Relaxed surfaces of Ge10Se17F6 (C2)

Miller indices refer to the conventional cell with roughly a = 11.1 Å, b = 6.0 Å, c = 26.7 Å, beta = 93.9°. A slab's termination, or an adsorbate's site, needn't be the most stable one. Unless it was free, the lattice is the bulk crystal's, which may come from another functional.

A (001) slab (12 F, 20 Ge and 34 Se atoms), relaxed in r2SCAN+rVV10 with the first 36 atoms held:
66
Lattice="5.9986 0 0 -2.9993 5.5125 0 0 0 63.4853" pbc="T T F"
Ge 3.009 3.735 18.197
Se 1.44 0 18.816
Ge 0.009 1.777 19.435
Se 1.505 3.521 20.017
Se 4.582 1.596 21.316
Se -1.594 5.079 22.613
Ge -0.013 1.371 23.211
Se 1.45 3.109 23.862
Ge 0.035 4.933 24.302
Se 4.438 1.183 24.99
F -0.812 4.703 25.809
Se 2.733 4.175 27.899
Se -0.146 2.26 28.064
Ge 4.885 0.418 29.191
Ge -1.3 3.95 29.191
Se 2.649 0.489 29.881
F 4.204 3.115 30.636
F 5.786 0.312 30.682
F 2.787 2.247 32.803
F -1.794 4.956 32.85
Se -0.35 2.07 33.605
Ge 1.886 2.141 34.294
Ge -1.3 4.122 34.294
Se 2.854 0.299 35.421
Se 2.733 3.897 35.586
F -0.812 3.368 37.676
Se 1.438 1.376 38.495
Ge 0.035 3.138 39.183
Se 1.45 4.963 39.623
Ge 2.987 1.187 40.274
Se -1.594 2.993 40.873
Se 1.583 0.963 42.169
Se 1.505 4.55 43.468
Ge 3.009 0.782 44.05
Se 4.44 2.559 44.669
Ge 3.009 4.336 45.289
F 1.141 2.349 6.95
F 2.758 5.237 6.938
Se -0.395 5.003 7.79
Ge 1.649 1.561 8.413
Ge 1.854 5.106 8.423
Se 2.82 3.247 9.522
Se -0.297 1.333 9.734
F 2.192 0.81 11.815
Se 1.441 4.323 12.637
Ge 3.037 0.574 13.322
Se 4.45 2.397 13.773
Ge 2.986 4.135 14.418
Se 1.408 0.427 15.011
Se 1.583 3.915 16.315
Se 4.503 1.991 17.616
Se 1.504 0.567 45.87
Se 1.583 4.156 47.171
Se 4.407 2.132 48.474
Ge 2.986 3.937 49.067
Se 1.451 0.162 49.713
Ge 0.038 1.985 50.164
Se 1.441 3.748 50.849
F -0.807 1.749 51.671
Se 2.703 1.226 53.751
Se 2.82 4.824 53.964
Ge 4.648 0.998 55.072
Ge 1.854 2.965 55.062
Se -0.395 3.069 55.695
F 4.14 0.21 56.536
F 2.758 2.834 56.547
